Relaxed surfaces of FeSe2 (Pbca)

Miller indices refer to the conventional cell with roughly a = 5.7 Å, b = 5.8 Å, c = 11.5 Å. A slab's termination, or an adsorbate's site, needn't be the most stable one. Unless it was free, the lattice is the bulk crystal's, which may come from another functional.

A (213) slab (40 Fe and 80 Se atoms), relaxed in r2SCAN+rVV10:
120
Lattice="13.0075 0 0 -2.6988 13.8543 0 0 0 24.5982" pbc="T T F"
Se 10.566 9.052 7.222
Se 9.182 12.418 7.2
Se 0.558 4.433 7.284
Se 7.075 2.262 7.38
Se 3.68 2.701 7.448
Se 3.579 5.272 7.352
Se 5.154 12.709 7.475
Se 3.161 11.299 7.566
Se -0.083 11.163 7.663
Fe 1.585 2.183 8.248
Fe 11.545 5.187 8.174
Fe 10.639 11.134 8.163
Fe 10.693 0.105 8.309
Se 9.28 4.896 8.282
Se 7.002 9.908 8.281
Se 5.784 5.021 8.384
Se 1.714 8.276 8.425
Se 5.071 8.331 8.447
Fe -0.466 9.021 8.564
Fe 1.507 12.603 8.716
Se 12.419 1.484 8.799
Se 8.994 1.631 8.76
Fe 8.958 9.055 8.847
Fe 2.075 5.88 8.997
Fe 5.554 2.692 9.068
Se 8.23 7.004 9.423
Se 2.56 0.269 9.53
Se 5.793 0.29 9.52
Se 11.569 7.052 9.453
Fe 3.345 9.798 9.461
Fe 5.523 13.422 9.662
Se 1.846 3.748 9.803
Se 11.648 3.733 9.802
Se -2.102 12.561 9.931
Fe 5.948 6.72 10
Se 7.674 12.631 10.011
Fe 9.436 3.407 10.231
Se 5.02 11.2 10.378
Se 1.803 11.242 10.481
Se 3.731 6.292 10.594
Fe 7.29 10.437 10.604
Se -0.18 9.749 10.728
Fe 11.982 0.251 10.788
Se 7.102 3.057 10.806
Se 0.525 6.309 10.766
Se 9.609 9.828 10.773
Se 3.879 3.001 10.898
Fe 9.858 7.452 11.094
Fe 0.279 4.031 11.454
Se 3.021 8.498 11.469
Se 6.3 8.481 11.504
Se 10.327 1.759 11.742
Fe 2.885 0.989 11.84
Se 0.587 1.693 11.84
Se 6.382 5.213 11.76
Se 9.635 5.198 11.762
Fe -1.832 11.216 11.783
Se 5.117 0.284 11.943
Se 8.334 0.274 11.918
Fe 0.745 8.151 12.21
Fe 4.166 4.79 12.388
Se -0.206 12.657 12.655
Se 9.585 12.666 12.68
Fe 6.744 1.724 12.815
Se -1.47 7.728 12.839
Se 8.284 7.743 12.836
Se 4.324 11.248 12.759
Fe 2.026 11.952 12.759
Se 7.592 11.182 12.857
Se 1.89 4.443 13.129
Se 11.618 4.46 13.094
Fe 4.632 8.91 13.144
Fe 8.061 5.489 13.504
Se 1.032 9.94 13.701
Se 8.31 3.113 13.825
Se 4.386 6.632 13.832
Se 10.817 9.884 13.792
Fe 5.937 12.69 13.811
Se 5.091 3.192 13.87
Fe 10.629 2.504 13.994
Se 1.18 6.649 14.004
Se 3.109 1.699 14.117
Se -0.109 1.741 14.22
Fe 8.483 9.534 14.367
Se 10.245 0.31 14.588
Fe -1.037 6.221 14.599
Se 7.013 0.38 14.667
Se 3.066 9.193 14.795
Se 6.27 9.208 14.797
Fe 9.697 13.373 14.936
Fe 1.567 3.143 15.137
Se 6.349 5.889 15.146
Se -0.882 12.651 15.078
Se 2.351 12.672 15.068
Se 9.688 5.937 15.175
Fe -0.643 10.249 15.53
Fe 2.836 7.061 15.601
Fe 8.961 3.886 15.751
Se 8.925 11.31 15.838
Se 5.5 11.457 15.8
Fe 3.404 0.338 15.882
Fe 5.377 3.92 16.034
Se -0.16 4.61 16.151
Se 3.197 4.665 16.174
Se -0.873 7.92 16.214
Se 10.917 3.033 16.317
Se 8.639 8.045 16.316
Fe 3.326 10.758 16.35
Fe 7.226 12.836 16.289
Fe 7.279 1.807 16.435
Fe 6.373 7.753 16.424
Se 4.994 1.778 16.935
Se 1.75 1.642 17.032
Se 12.765 0.232 17.123
Se 1.332 7.669 17.246
Se 1.232 10.24 17.151
Se 10.844 10.679 17.218
Se 4.353 8.507 17.314
Se 8.737 0.523 17.398
Se 7.353 3.889 17.376

A (102) slab (24 Fe and 48 Se atoms), relaxed in r2SCAN+rVV10:
72
Lattice="5.8352 0 0 0 16.253 0 0 0 26.3625" pbc="T T F"
Se 4.083 5.122 7.207
Se 4.67 13.248 7.207
Se 1.212 4.072 8.006
Se 1.706 12.198 8.006
Se 2.736 2.15 8.143
Se 0.182 10.277 8.143
Fe 4.803 3.233 8.214
Fe 3.95 11.359 8.214
Fe 3.955 7.045 8.3
Fe 4.798 15.171 8.3
Se 0.358 7.084 8.912
Se 2.559 15.211 8.912
Se 5.588 1.085 9.07
Se 3.165 9.212 9.07
Fe 1.971 1.01 10.065
Fe 1.029 5.092 10.147
Fe 0.946 9.136 10.065
Fe 1.889 13.218 10.147
Se 3.219 6.078 10.168
Se 5.534 14.205 10.168
Se 4.769 4.116 10.262
Se 3.984 12.243 10.262
Se 4.051 0.964 11.117
Se 4.702 9.091 11.117
Se 1.821 3.112 11.154
Se 1.096 11.238 11.154
Se 1.129 0.003 12.087
Se 1.789 8.129 12.087
Fe 3.938 3.062 12.187
Se 0.313 6.166 12.19
Fe 3.921 7.118 12.157
Fe 4.815 11.188 12.187
Se 2.605 14.292 12.19
Fe 4.832 15.244 12.157
Se 0.321 3.021 13.127
Se 2.597 11.148 13.127
Se 3.238 5.129 13.236
Se 5.515 13.256 13.236
Fe 1.003 1.033 14.205
Se 3.23 1.985 14.173
Fe 1.02 5.089 14.175
Fe 1.915 9.159 14.205
Se 5.523 10.112 14.173
Fe 1.898 13.215 14.175
Se 4.706 0.021 14.276
Se 4.047 8.148 14.276
Se 4.739 5.039 15.209
Se 1.134 7.186 15.246
Se 4.014 13.166 15.209
Se 1.784 15.313 15.246
Se 1.851 4.034 16.101
Se 1.067 12.161 16.101
Se 0.302 2.073 16.195
Fe 3.947 3.059 16.216
Se 2.616 10.199 16.195
Fe 4.806 11.186 16.216
Fe 4.889 7.141 16.298
Fe 3.864 15.267 16.298
Se 2.671 7.065 17.293
Se 0.247 15.192 17.293
Se 3.276 1.066 17.45
Se 5.477 9.193 17.45
Fe 1.037 1.106 18.062
Fe 1.886 4.918 18.148
Fe 1.88 9.232 18.062
Fe 1.032 13.044 18.148
Se 5.653 6 18.22
Se 3.1 14.127 18.22
Se 4.13 4.079 18.357
Se 4.623 12.205 18.357
Se 1.165 3.029 19.155
Se 1.752 11.155 19.155

A (221) slab (48 Fe and 96 Se atoms), relaxed in r2SCAN+rVV10 with the first 53 atoms held:
144
Lattice="8.1881 0 0 4.0297 23.3553 0 0 0 26.2285" pbc="T T F"
Se 6.511 16.429 10.949
Se 4.982 3.152 11.149
Fe 1.496 5.433 11.098
Fe 5.588 5.432 11.1
Se 8.604 17.738 11.196
Se 3.949 22.191 11.38
Se 6.589 7.581 11.467
Fe 4.935 11.204 11.475
Fe 9.031 11.205 11.473
Se 6.015 0.15 11.599
Fe 3.511 19.882 11.592
Fe 7.603 19.882 11.594
Se 4.497 8.896 11.686
Se 7.622 4.579 11.917
Se 8.03 13.348 11.87
Fe 2.92 2.299 11.968
Fe 7.016 2.299 11.966
Se 10.122 14.658 12.118
Se 3.511 17.561 12.196
Se 6.997 22.005 12.427
Se 1.496 7.403 12.466
Se 2.92 11.647 12.615
Se 9.637 20.401 12.655
Se 0.905 1.49 12.886
Se 2.482 4.393 12.964
Fe 5.588 16.751 13.115
Fe 9.684 16.752 13.113
Se 4.574 5.702 13.212
Se 4.982 14.471 13.164
Se 8.108 10.155 13.395
Se 6.589 18.9 13.482
Fe 4.935 22.523 13.49
Fe 9.031 22.524 13.488
Fe 3.573 7.846 13.609
Fe 7.669 7.846 13.607
Se 6.015 11.469 13.614
Se 4.497 20.215 13.701
Se 4 1.312 13.885
Se 7.622 15.898 13.932
Fe 2.92 13.618 13.983
Fe 7.016 13.618 13.981
Se 6.093 2.621 14.133
Se 7.67 5.524 14.211
Se 2.967 9.968 14.442
Se 9.684 18.722 14.481
Se 11.108 22.966 14.63
Se 5.607 8.365 14.67
Se 9.093 12.809 14.901
Se 10.67 15.712 14.979
Fe 1.558 4.715 15.13
Fe 5.654 4.715 15.128
Se 0.952 2.435 15.179
Se 4.574 17.021 15.227
Se 3.857 4.791 7.079
Se 0.784 3.951 7.193
Se 7.902 22.85 7.24
Se 4.155 18.385 7.344
Se 1.89 0.947 7.524
Se 8.519 9.152 7.464
Se 2.54 7.886 7.564
Se 3.612 14.319 7.591
Se 5.863 15.437 7.817
Fe 11.71 20.477 7.753
Fe 7.459 20.643 7.819
Fe 2.826 3.064 8.042
Se 7.623 18.317 8.028
Se 7.325 12.613 8.096
Fe 7.034 3.15 8.176
Se 11.013 22.647 8.275
Fe 2.164 5.634 8.366
Se 5.598 8.286 8.395
Fe 5.182 13.072 8.596
Se 5.468 21.163 8.663
Se 4.945 2.182 8.758
Se 6.351 5.137 8.898
Fe 8.461 10.857 8.975
Se 8.998 15.307 9.013
Fe 5.531 17.436 9.06
Se 4.091 10.982 9.246
Fe 9.589 17.552 9.169
Se 8.476 6.424 9.314
Fe 8.955 23.211 9.4
Fe 4.837 23.276 9.421
Se 10.598 19.624 9.527
Fe 3.597 8.534 9.577
Fe 7.592 8.579 9.567
Se 10.134 12.199 9.635
Fe 2.858 14.356 9.834
Se 8.492 20.974 9.752
Se 8.004 2.05 9.886
Fe 6.968 14.364 9.883
Se 3.462 16.635 9.879
Se 1.972 3.328 10.137
Se 3.509 6.268 10.157
Se 5.543 19.418 10.462
Se 2.915 0.334 10.582
Se 9.705 9.123 10.571
Se 6.978 10.596 10.569
Se 4.95 13.5 10.799
Se 8.087 21.465 15.354
Se 2.581 6.893 15.499
Fe 5.001 10.475 15.484
Fe 9.107 10.491 15.509
Fe 3.546 19.165 15.602
Fe 7.663 19.191 15.637
Se 6.008 22.804 15.587
Se 8.666 8.209 15.727
Se 3.657 3.87 15.842
Se 4.015 12.627 15.871
Fe 2.986 1.631 16.018
Fe 7.094 1.57 15.987
Se 6.105 13.958 16.106
Se 7.658 16.855 16.288
Se 11.107 21.264 16.485
Se 5.649 6.67 16.561
Se 7.061 10.887 16.709
Se 5.557 19.624 16.755
Se 5.064 0.773 17.023
Se 6.558 3.59 17.042
Fe 9.767 16.059 17.021
Se 8.574 4.963 17.174
Se 9.101 13.779 17.223
Fe 5.594 16.017 17.216
Se 4.086 9.473 17.44
Fe 8.942 21.788 17.377
Fe 5.054 21.887 17.418
Fe 2.252 3.781 17.503
Fe 3.629 7.254 17.492
Se 10.673 18.171 17.475
Fe 7.845 7.197 17.6
Se 2.044 10.817 17.661
Fe 7.061 12.921 17.843
Se 8.178 0.543 17.912
Fe 3.067 12.929 17.881
Se 8.639 19.491 17.86
Se 3.457 15.191 17.966
Se 2.204 1.691 18.235
Se 7.202 9.189 18.509
Se 5.47 17.893 18.503
Se 6.983 22.04 18.553
Se 3.09 5.395 18.834
Se 1.636 7.409 18.843
Se 5.046 12.614 19.05
Se 6.36 14.734 19.155

A (311) slab (48 Fe and 96 Se atoms), relaxed in r2SCAN+rVV10:
144
Lattice="12.893 0 0 -4.9701 16.6335 0 0 0 25.7842" pbc="T T F"
Se 8.86 9.576 7.193
Se -0.534 10.291 7.195
Se -0.234 0.942 7.419
Se 2.43 12.462 7.774
Se 1.551 7.998 7.901
Fe 1.583 10.429 8.033
Fe 10.676 1.885 8.144
Se 0.229 15.642 8.121
Se 3.442 15.624 8.215
Se 8.438 2.507 8.306
Fe -2.097 9.191 8.415
Se -3.253 15.19 8.359
Fe 6.877 0.693 8.485
Se 1.719 2.028 8.504
Fe 3.328 0.318 8.619
Se 4.959 1.995 8.636
Fe 7.39 8.666 8.642
Se 3.879 9.72 8.706
Se 6.346 4.958 8.924
Se 9.774 5.514 8.852
Se 3.151 5.123 9.006
Fe 7.485 15.789 9.042
Fe 3.441 7.44 9.051
Se 5.161 12.675 9.143
Se 10.33 0.084 9.398
Se -0.449 7.769 9.481
Se 9.273 7.833 9.609
Se 11.705 3.089 9.746
Fe -0.972 5.464 9.727
Se 5.79 7.264 9.69
Fe 3.105 13.707 9.651
Se -2.324 10.804 9.987
Fe 8.21 4.181 10.119
Se 0.886 10.725 10.11
Fe 4.706 3.759 10.196
Se 7.085 10.295 10.17
Fe -0.682 12.455 10.219
Se 0.836 14.295 10.15
Se 7.01 13.826 10.328
Fe 8.663 12.074 10.367
Se -2.643 13.816 10.362
Se 1.2 4.85 10.552
Se 7.14 0.633 10.71
Fe 0.852 2.51 10.703
Fe 4.832 10.849 10.674
Se 3.632 0.088 10.841
Se 0.411 0.166 10.863
Se 2.49 7.761 11.061
Se 2.8 11.931 11.136
Se 9.817 2.903 11.378
Se 6.63 2.977 11.355
Fe 9.382 0.524 11.515
Se 3.117 2.436 11.484
Fe 0.452 8.838 11.453
Se 4.072 14.831 11.534
Se 11.139 5.845 11.835
Se 7.944 5.862 11.767
Fe 0.596 15.925 11.911
Se 4.445 5.349 11.965
Fe 9.52 7.606 11.956
Se -1.802 9.411 12.023
Fe 6.01 7.17 12.066
Se 4.392 8.96 12.13
Fe -2.932 15.515 12.068
Se 7.578 8.914 12.25
Fe 2.18 5.945 12.506
Se -0.477 12.379 12.492
Fe 6.129 14.25 12.529
Se 6.471 16.591 12.492
Se 8.927 11.83 12.638
Se 5.708 11.899 12.622
Se -0.123 2.897 12.855
Se 0.123 7.022 12.929
Se -1.004 14.722 13.146
Se 2.215 14.653 13.163
Fe 10.713 3.973 13.278
Se 1.452 9.961 13.292
Fe 1.794 12.302 13.255
Se 8.4 14.173 13.292
Se 5.315 1.004 13.534
Se 8.501 0.959 13.655
Fe 6.883 2.749 13.718
Fe -2.038 11.037 13.716
Se 1.802 0.507 13.761
Fe 3.373 2.313 13.828
Se 8.448 4.57 13.819
Se 1.754 4.073 13.95
Fe 7.327 10.627 13.873
Se 4.949 4.056 14.017
Se 3.851 11.721 14.25
Fe 12.441 1.08 14.331
Se 9.776 7.482 14.3
Fe 3.511 9.394 14.269
Se 6.263 6.942 14.43
Se 3.076 7.015 14.406
Se 5.123 14.621 14.648
Se 10.403 2.157 14.723
Se -0.411 9.752 14.921
Se 9.261 9.83 14.944
Fe -0.852 7.408 15.081
Se 5.753 9.286 15.074
Fe 3.09 15.703 15.11
Se -1.2 5.069 15.232
Se -2.327 12.736 15.422
Fe -0.74 14.478 15.417
Se 0.912 12.726 15.456
Fe 8.187 6.159 15.588
Se 7.087 12.257 15.634
Fe 8.605 14.096 15.565
Se 0.838 16.257 15.614
Fe 4.683 5.738 15.665
Se 7.037 15.827 15.674
Se -2.646 15.748 15.797
Se 1.188 6.83 16.038
Se 7.103 2.654 16.094
Fe 0.972 4.455 16.057
Fe 4.818 12.845 16.133
Se 3.62 2.086 16.176
Se 0.449 2.149 16.303
Se 2.563 9.835 16.386
Se 2.762 13.877 16.641
Fe 9.452 2.479 16.733
Fe 0.438 10.763 16.742
Se 9.742 4.796 16.778
Se 3.119 4.405 16.932
Se 6.547 4.961 16.86
Se 9.014 0.199 17.079
Fe 5.503 1.252 17.142
Se 7.934 7.923 17.148
Fe 9.565 9.601 17.165
Se -1.719 7.891 17.28
Fe 6.016 9.226 17.299
Fe 2.097 0.727 17.369
Se -1.717 11.362 17.425
Se 4.455 7.412 17.478
Fe 2.216 8.034 17.64
Se 4.481 10.928 17.569
Se 7.694 10.91 17.663
Fe 6.339 16.122 17.751
Se 11.342 1.92 17.883
Se 5.493 14.09 18.01
Se 0.234 8.976 18.365
Se 4.033 0.342 18.591
Se -4.436 16.261 18.589

A (203) slab (40 Fe and 80 Se atoms), relaxed in r2SCAN+rVV10:
120
Lattice="5.8352 0 0 0 28.7346 0 0 0 26.5988" pbc="T T F"
Se 1.126 5.662 7.043
Se 4.642 27.282 7.232
Se 2.737 3.803 7.466
Fe 4.861 4.668 7.531
Se 0.651 8.977 7.75
Fe 4.753 0.593 8.079
Se 1.704 26.328 8.153
Se 4.123 19.187 8.312
Fe 3.933 25.52 8.494
Se 5.598 2.805 8.6
Se 0.176 24.457 8.555
Se 2.546 0.719 8.703
Se 3.22 7.894 8.811
Fe 0.649 10.902 8.828
Se 1.276 13.037 9.005
Fe 1.009 7.002 9.063
Fe 3.975 21.242 9.14
Se 1.203 18.235 9.234
Se 4.725 6.005 9.311
Se 4.351 10.965 9.342
Fe 1.947 2.902 9.554
Fe 4.82 17.423 9.593
Se 3.159 23.502 9.609
Se 2.741 16.371 9.667
Se 0.364 21.38 9.752
Se 5.516 28.606 10.05
Fe 5.026 13.032 10.155
Fe 1.88 27.634 10.152
Se 1.796 5.127 10.331
Se 3.973 26.671 10.399
Se 4.033 2.983 10.618
Fe 0.944 23.569 10.611
Se 1.7 10.169 10.689
Se 5.615 15.411 10.742
Fe 3.815 9.159 10.772
Se 0.238 8.241 10.987
Se 2.707 13.314 11.05
Se 3.214 20.537 11.109
Fe 1.019 19.558 11.22
Fe 3.913 5.211 11.384
Se 1.086 25.797 11.413
Se 4.761 18.609 11.476
Se 1.114 2.162 11.693
Se 4.692 23.661 11.653
Fe 1.986 15.506 11.751
Fe 4.818 1.163 11.899
Se 2.594 0.228 12.048
Se 3.196 7.366 12.128
Se 0.298 5.286 12.313
Se 5.604 12.42 12.273
Fe 4.804 25.885 12.445
Fe 1.95 11.529 12.526
Se 1.805 17.737 12.505
Se 4.063 10.498 12.704
Se 4.089 15.606 12.745
Se 1.781 22.839 12.74
Fe 3.91 21.839 12.947
Fe 0.998 7.461 13.074
Se 0.299 20.905 13.104
Se 5.506 28.07 13.218
Se 2.588 25.975 13.381
Se 3.216 4.405 13.495
Fe 3.915 17.849 13.525
Fe 0.992 3.471 13.652
Se 4.699 2.471 13.859
Se 1.171 9.704 13.853
Se 1.145 14.812 13.895
Se 4.722 7.573 14.094
Fe 4.868 13.781 14.073
Fe 1.886 28.16 14.154
Se 2.687 12.89 14.326
Se 3.216 20.024 14.286
Se 0.278 17.944 14.471
Se 5.512 25.082 14.551
Fe 1.901 24.147 14.7
Fe 4.904 9.804 14.847
Se 1.775 1.65 14.946
Se 4.032 23.148 14.906
Se 1.843 6.701 15.123
Fe 0.995 20.099 15.215
Se 4.004 28.247 15.186
Fe 3.937 5.753 15.378
Se 0.297 4.773 15.49
Se 5.625 11.997 15.549
Se 3.155 17.069 15.612
Fe 0.897 16.151 15.827
Se 2.697 9.899 15.856
Se 4.617 15.141 15.91
Fe 3.862 1.741 15.988
Se 1.116 22.327 15.981
Se 1.055 27.373 16.2
Se 4.714 20.183 16.267
Fe 2.109 12.278 16.444
Fe 4.798 26.41 16.446
Se 2.599 25.439 16.549
Se 3.282 3.93 16.847
Se 5.659 8.939 16.932
Se 0.242 1.808 16.99
Fe 1.903 7.887 17.006
Fe 4.865 22.408 17.044
Se 1.433 14.345 17.256
Se 1.807 19.305 17.288
Se 4.121 7.075 17.365
Fe 1.058 4.068 17.459
Fe 3.926 18.308 17.536
Se 4.194 12.273 17.594
Fe 3.567 14.409 17.771
Se 0.302 17.416 17.788
Se 5.464 24.591 17.896
Se 3.094 0.853 18.044
Se 2.68 22.505 17.999
Fe 1.016 28.525 18.105
Se 1.205 6.123 18.287
Se 4.621 27.717 18.446
Fe 1.835 24.717 18.519
Se 3.568 16.333 18.848
Fe 1.944 20.642 19.068
Se 5.655 21.507 19.133
Se 1.724 26.763 19.367
Se 4.043 19.649 19.555

A (122) slab (40 Fe and 80 Se atoms), relaxed in r2SCAN+rVV10:
120
Lattice="12.8854 0 0 -2.6425 12.6192 0 0 0 25.5745" pbc="T T F"
Se 0.223 4.176 6.84
Se 6.062 5.848 7.241
Se 5.73 8.398 7.241
Fe 5.616 12.514 7.35
Se 7.303 1.881 7.628
Se 8.766 9.741 7.695
Se -1.296 11.168 7.731
Se -0.236 1.412 7.763
Se 3.064 6.572 7.763
Se 10.98 8.654 7.874
Fe 3.553 8.856 7.975
Se 4.668 0.052 8.158
Se 3.938 3.22 8.192
Fe 1.036 5.743 8.199
Se 1.308 9.447 8.205
Se 8.241 6.333 8.28
Se 4.058 11.165 8.295
Fe 1.655 2.697 8.379
Fe 9.453 11.876 8.386
Se 9.4 3.025 8.889
Fe 12.048 3.514 8.855
Se 7.244 12.446 8.932
Fe 4.73 5.357 9.037
Fe 7.333 8.446 9.036
Fe 5.646 1.923 9.366
Fe 0.442 11.391 9.358
Se 0.586 7.516 9.589
Se 1.214 4.295 9.823
Se 2.105 0.955 9.997
Se 10.939 5.443 9.978
Se 6.367 4.057 10.081
Fe -1.655 7.969 10.095
Fe 8.602 4.801 10.17
Se 3.751 8.66 10.192
Se 6.591 10.351 10.164
Se 5.738 7.192 10.263
Fe 4.331 10.884 10.645
Se 9.823 11.6 10.63
Se 7.287 0.67 10.654
Fe 9.53 1.411 10.663
Se 11.749 2.138 10.713
Se 8.958 8.44 10.691
Se -1.051 10.12 10.714
Se 3.25 5.283 10.865
Se 4.106 1.878 11.209
Se 2.073 11.339 11.163
Fe -0.411 4.244 11.426
Fe 2.21 7.354 11.414
Fe 0.542 0.849 11.77
Fe 8.224 10.369 11.852
Se 8.895 3.263 11.951
Se 8.34 6.393 11.952
Se 5.786 4.434 12.536
Se -1.417 7.602 12.457
Se 1.461 9.306 12.463
Se 7.294 12.475 12.458
Se 1.267 2.972 12.567
Fe 3.545 3.732 12.63
Se 0.576 6.124 12.588
Fe 6.09 6.831 12.571
Fe 4.383 0.308 12.944
Se 6.661 1.068 13.007
Fe -0.805 9.828 13.003
Se 4.709 10.535 12.987
Se -0.501 12.225 13.038
Se 10.876 4.184 13.117
Se 3.824 7.353 13.112
Se 6.702 9.057 13.117
Se 11.918 0.776 13.624
Se 9.83 10.266 13.623
Fe 9.946 6.29 13.723
Fe 7.386 3.191 13.805
Fe 5.696 12.415 14.149
Fe 3.075 9.305 14.161
Se 3.822 2.162 14.366
Se 3.212 5.32 14.411
Se 2.035 11.376 14.71
Se 9.064 1.901 14.862
Fe 11.283 2.628 14.911
Se 0.64 3.37 14.92
Se 8.348 5.059 14.945
Fe 0.954 5.775 14.93
Se 6.336 6.539 14.86
Se 9.212 8.219 14.883
Se -0.453 9.467 15.312
Se -1.306 6.308 15.41
Se 1.534 7.999 15.383
Fe 9.569 11.858 15.405
Fe 6.94 8.69 15.479
Se -1.082 12.602 15.494
Se 5.822 3.085 15.577
Se 7.231 11.216 15.597
Se 4.071 12.364 15.751
Se 4.699 9.143 15.985
Fe 2.282 2.117 16.209
Fe 4.843 5.268 16.217
Fe 10.837 8.213 16.539
Fe 0.555 11.302 16.538
Se 10.926 4.213 16.643
Fe 8.765 0.525 16.719
Se 11.413 1.015 16.685
Fe 6.273 1.342 17.196
Fe 8.717 4.783 17.188
Se 1.227 5.493 17.279
Se 9.93 10.326 17.294
Se 3.99 0.82 17.382
Se 3.259 3.987 17.416
Se 3.977 7.212 17.37
Fe 4.249 10.916 17.376
Fe 1.732 7.803 17.599
Se 7.19 8.005 17.701
Se 8.164 2.627 17.811
Se 6.581 5.491 17.844
Se 2.221 10.087 17.811
Se 0.624 2.158 17.946
Se 9.404 6.918 17.88
Fe -0.331 4.145 18.224
Se -0.445 8.261 18.333
Se -0.777 10.811 18.333
Se 5.062 12.483 18.734

A (111) slab (24 Fe and 48 Se atoms), relaxed in r2SCAN+rVV10:
72
Lattice="8.1881 0 0 4.0297 12.2039 0 0 0 26.5569" pbc="T T F"
Se 9.579 8.285 7.264
Se 4.171 6.074 7.724
Se 6.074 3.137 7.956
Fe 3.293 8.081 8.342
Se 7.941 10.665 8.314
Se 7.662 5.931 8.414
Fe 7.624 8.317 8.423
Se 9.081 2.764 8.8
Se 5.925 11.934 8.843
Fe 5.522 4.953 9.241
Se 5.475 8.657 9.33
Se 11.06 10.258 9.321
Fe 9.581 4.995 9.402
Fe 6.905 1.894 9.611
Fe 2.812 1.722 9.721
Se 3.438 3.963 9.943
Se 2.38 6.985 10.084
Se 4.931 0.78 10.274
Se 8.511 8.307 10.471
Fe 4.87 10.6 10.518
Fe 8.981 10.579 10.511
Se 5.534 6.699 10.919
Se 6.474 3.662 10.956
Se 8.015 0.47 11.285
Se 8.591 4.891 11.423
Se 6.955 10.854 11.733
Se 1.925 1.716 11.792
Fe 3.522 6.941 12.144
Fe 7.587 6.939 12.154
Se 3.955 9.251 12.264
Se 3.52 4.554 12.371
Se 10.057 10.508 12.682
Se 4.987 1.334 12.757
Fe 1.49 3.608 13.133
Fe 5.586 3.594 13.138
Se 9.643 7.262 13.277
Se 6.991 8.907 13.28
Fe 2.926 0.357 13.424
Fe 7.018 0.372 13.419
Se 7.617 2.632 13.8
Se 6.577 5.661 13.875
Se 4.925 11.615 14.186
Se 4.491 6.918 14.293
Fe 4.924 9.229 14.413
Fe 9.047 9.23 14.403
Se 2.491 2.25 14.765
Se 9.679 5.316 14.824
Se 8.043 11.279 15.134
Se 4.589 3.495 15.272
Se 6.13 0.304 15.601
Se 11.1 9.47 15.638
Fe 3.576 5.569 16.039
Fe 7.653 5.59 16.046
Se 8.123 7.862 16.086
Se 7.673 3.185 16.283
Se 6.065 9.184 16.473
Se 0.978 0.003 16.613
Fe 1.604 2.243 16.836
Fe 5.699 2.071 16.946
Se 5.574 5.912 17.235
Se 2.97 7.512 17.227
Fe 7.053 11.174 17.155
Fe 11.112 11.216 17.316
Se 2.521 4.235 17.714
Se 3.523 1.201 17.757
Fe 9.01 7.852 18.134
Se 8.972 10.239 18.143
Se 8.693 5.504 18.242
Fe 5.153 8.088 18.215
Se 6.53 0.828 18.601
Se 4.275 10.095 18.833
Se 7.055 7.885 19.293

A (023) slab (40 Fe and 80 Se atoms), relaxed in r2SCAN+rVV10:
120
Lattice="5.7442 0 0 0 28.8992 0 0 0 26.1373" pbc="T T F"
Se 2.631 11.541 6.994
Se 0.241 25.991 6.994
Se 3.136 8.08 7.236
Se 5.481 22.529 7.236
Se 4.927 4.836 7.728
Se 3.689 19.286 7.728
Fe 2.915 5.98 8.106
Se 0.686 6.789 8.092
Fe 5.702 20.43 8.106
Se 2.187 21.239 8.092
Fe 3 9.903 8.622
Fe 2.929 13.158 8.564
Fe 5.616 24.353 8.622
Fe 5.687 27.607 8.564
Se 3.586 1.999 8.774
Se 5.03 16.448 8.774
Fe 5.629 3.028 9.001
Se 2.084 3.934 9.04
Fe 2.987 17.477 9.001
Se 0.788 18.383 9.04
Se 5.064 13.277 9.244
Se 3.552 27.726 9.244
Se 5.083 9.801 9.441
Se 3.534 24.25 9.441
Se 0.707 0.717 9.595
Se 2.166 15.166 9.595
Se 2.057 11.645 9.887
Se 0.815 26.095 9.887
Se 3.667 6.628 10.071
Se 4.949 21.078 10.071
Fe 0.049 7.683 10.207
Fe 2.823 22.133 10.207
Se 2.205 8.605 10.465
Se 0.667 23.054 10.465
Fe 2.854 0.695 10.644
Fe 0.018 15.144 10.644
Fe 5.704 11.651 10.872
Fe 2.912 26.101 10.872
Se 5.027 3.804 11.054
Se 3.589 18.253 11.054
Fe 2.88 4.761 11.217
Fe 5.736 19.21 11.217
Se 0.764 5.79 11.444
Se 2.108 20.24 11.444
Se 4.984 0.638 11.698
Se 3.633 15.088 11.698
Se 3.578 11.566 11.853
Se 5.038 26.015 11.853
Se 2.157 2.562 11.974
Se 0.715 17.011 11.974
Se 0.738 13.483 12.136
Se 2.134 27.933 12.136
Se 5.009 8.379 12.343
Se 3.607 22.829 12.343
Fe 2.872 9.408 12.598
Fe 0 23.857 12.598
Se 0.707 10.34 12.771
Se 2.165 24.79 12.771
Fe 0.001 2.491 12.936
Fe 2.871 16.941 12.936
Fe 2.873 13.415 13.201
Fe 5.743 27.864 13.201
Se 3.579 5.566 13.366
Se 5.037 20.015 13.366
Fe 0 6.499 13.539
Fe 2.872 20.948 13.539
Se 2.137 7.527 13.794
Se 0.735 21.976 13.794
Se 3.61 2.423 14.002
Se 5.007 16.872 14.002
Se 5.029 13.344 14.163
Se 3.588 27.794 14.163
Se 0.706 4.341 14.284
Se 2.166 18.79 14.284
Se 0.761 0.818 14.44
Se 2.112 15.268 14.44
Se 3.636 10.116 14.693
Se 4.98 24.566 14.693
Fe 0.008 11.145 14.92
Fe 2.864 25.595 14.92
Se 2.155 12.102 15.083
Se 0.717 26.552 15.083
Fe 2.832 4.255 15.265
Fe 0.04 18.705 15.265
Fe 2.89 0.762 15.493
Fe 5.727 15.211 15.493
Se 5.077 7.301 15.673
Se 3.539 21.751 15.673
Fe 2.921 8.223 15.93
Fe 5.695 22.673 15.93
Se 0.795 9.278 16.066
Se 2.077 23.728 16.066
Se 4.929 4.261 16.251
Se 3.687 18.711 16.251
Se 5.038 0.74 16.543
Se 3.579 15.189 16.543
Se 2.211 6.105 16.696
Se 0.662 20.555 16.696
Se 2.192 2.63 16.893
Se 0.68 17.079 16.893
Se 4.956 11.973 17.098
Fe 2.757 12.878 17.136
Se 3.66 26.422 17.098
Fe 0.115 27.328 17.136
Se 0.714 13.907 17.363
Se 2.158 28.357 17.363
Fe 0.128 6.003 17.516
Fe 2.744 20.452 17.516
Fe 0.057 2.748 17.573
Fe 2.815 17.198 17.573
Se 3.558 9.117 18.045
Fe 0.043 9.926 18.031
Se 5.059 23.567 18.045
Fe 2.83 24.376 18.031
Se 2.055 11.07 18.409
Se 0.817 25.52 18.409
Se 0.263 7.826 18.901
Se 2.609 22.276 18.901
Se 5.503 4.365 19.144
Se 3.113 18.815 19.144
